Relaxed structures from a DFT study of Si substituting for Al at the Σ5 (310)[001] symmetric tilt grain boundary in CsCl-type RuAl

They can include metastable forms and reference structures, such as a clean host or a free molecule. Learned potentials proposed many of the starting structures, and made any amorphous part.

A bicrystal and its third vector (Al77Ru78Si), relaxed in r2SCAN:
156
Lattice="8.9491 0 0 0 9.4332 0.0061 0.0001 0.0162 25.0164" pbc="T T T"
Ru 1.493 8.681 0.613
Ru 4.476 8.68 0.612
Ru 7.459 8.681 0.613
Al 0.001 4.097 0.859
Al 2.984 4.098 0.858
Al 5.967 4.098 0.858
Ru 1.493 5.923 1.694
Ru 4.476 5.924 1.695
Ru 7.459 5.923 1.694
Al 0.001 0.982 1.961
Al 2.983 0.981 1.961
Al 5.968 0.981 1.961
Ru 1.493 2.961 2.537
Ru 4.476 2.959 2.534
Ru 7.459 2.961 2.537
Al 0.001 7.753 2.632
Al 2.983 7.752 2.633
Al 5.968 7.752 2.633
Al 0.001 4.802 3.625
Al 2.985 4.802 3.624
Al 5.966 4.802 3.624
Ru 1.493 0.105 3.686
Ru 4.476 0.103 3.684
Ru 7.459 0.105 3.686
Al 0.001 2.035 4.537
Al 2.984 2.034 4.538
Al 5.967 2.034 4.538
Ru 1.491 6.712 4.483
Ru 4.476 6.712 4.483
Ru 7.46 6.712 4.483
Ru 1.493 3.874 5.495
Ru 4.476 3.873 5.495
Ru 7.458 3.874 5.495
Al 0.001 8.55 5.548
Al 2.985 8.551 5.547
Al 5.967 8.551 5.547
Ru 1.492 1.043 6.431
Ru 4.476 1.045 6.428
Ru 7.459 1.043 6.431
Al 0.001 5.791 6.38
Al 2.977 5.799 6.37
Al 5.974 5.799 6.37
Al 0.001 2.881 7.374
Al 2.977 2.886 7.396
Al 5.974 2.886 7.396
Ru 1.492 7.625 7.409
Ru 4.476 7.627 7.409
Ru 7.459 7.625 7.409
Ru 4.476 4.827 8.226
Al 0.001 0.129 8.304
Al 2.978 0.124 8.298
Al 5.973 0.124 8.298
Ru 1.473 4.805 8.279
Ru 7.478 4.805 8.279
Al 0.001 6.622 9.279
Al 2.983 6.608 9.285
Al 5.968 6.608 9.285
Ru 1.465 2.022 9.394
Ru 4.476 1.977 9.353
Ru 7.486 2.022 9.394
Al 3.019 3.947 10.003
Al 5.932 3.947 10.003
Si 0.001 3.958 9.956
Ru 1.492 8.481 10.18
Ru 4.476 8.483 10.177
Ru 7.46 8.481 10.18
Al 0.001 0.781 11.043
Al 2.983 0.802 11.012
Al 5.968 0.802 11.012
Ru 1.471 5.568 11.302
Ru 4.476 5.628 11.34
Ru 7.481 5.568 11.302
Al 0.001 7.617 11.939
Al 2.978 7.641 11.943
Al 5.974 7.641 11.943
Ru 0.001 2.962 12.092
Ru 3.015 2.912 12.198
Ru 5.937 2.912 12.198
Ru 1.495 0.805 13.124
Ru 4.476 0.793 13.13
Ru 7.456 0.805 13.124
Al 0.001 5.36 13.373
Al 2.97 5.362 13.361
Al 5.982 5.362 13.361
Ru 1.487 3.54 14.171
Ru 4.476 3.548 14.2
Ru 7.464 3.54 14.171
Al 0.001 8.495 14.452
Al 2.977 8.493 14.456
Al 5.974 8.493 14.456
Ru 1.49 6.517 15.043
Ru 4.476 6.511 15.024
Ru 7.462 6.517 15.043
Al 0.001 1.723 15.132
Al 2.979 1.722 15.137
Al 5.973 1.722 15.137
Al 0.001 4.661 16.117
Al 2.975 4.666 16.116
Al 5.976 4.666 16.116
Ru 1.491 9.366 16.187
Ru 4.476 9.366 16.181
Ru 7.46 9.366 16.188
Ru 1.492 2.757 16.984
Ru 4.476 2.76 16.981
Ru 7.459 2.757 16.984
Al 0.001 7.435 17.037
Al 2.986 7.434 17.033
Al 5.965 7.434 17.033
Al 0.001 0.92 18.049
Al 2.985 0.919 18.046
Al 5.966 0.919 18.046
Ru 1.492 5.594 17.993
Ru 4.476 5.593 17.987
Ru 7.459 5.594 17.993
Al 0.001 3.669 18.872
Al 2.985 3.671 18.871
Al 5.967 3.671 18.871
Ru 1.493 8.425 18.924
Ru 4.476 8.425 18.924
Ru 7.458 8.425 18.924
Ru 1.494 1.84 19.912
Ru 4.476 1.84 19.912
Ru 7.458 1.84 19.912
Al 0.001 6.58 19.895
Al 2.986 6.579 19.892
Al 5.966 6.579 19.892
Ru 1.493 4.642 20.741
Ru 4.476 4.642 20.741
Ru 7.459 4.642 20.741
Al 0.001 9.343 20.798
Al 2.985 9.343 20.798
Al 5.967 9.343 20.798
Al 0.001 2.859 21.797
Al 2.984 2.86 21.798
Al 5.967 2.86 21.798
Ru 1.493 7.479 21.859
Ru 4.476 7.479 21.859
Ru 7.459 7.479 21.859
Al 0.001 5.516 22.514
Al 2.984 5.516 22.514
Al 5.967 5.516 22.514
Ru 1.493 0.985 22.681
Ru 4.476 0.985 22.681
Ru 7.459 0.985 22.681
Al 0.001 8.665 23.511
Al 2.984 8.665 23.511
Al 5.967 8.665 23.511
Ru 1.493 3.847 23.848
Ru 4.476 3.847 23.847
Ru 7.459 3.847 23.848
Al 0.001 1.816 24.455
Al 2.985 1.816 24.455
Al 5.967 1.816 24.455
Ru 0.001 6.572 24.713
Ru 2.985 6.572 24.713
Ru 5.967 6.572 24.713
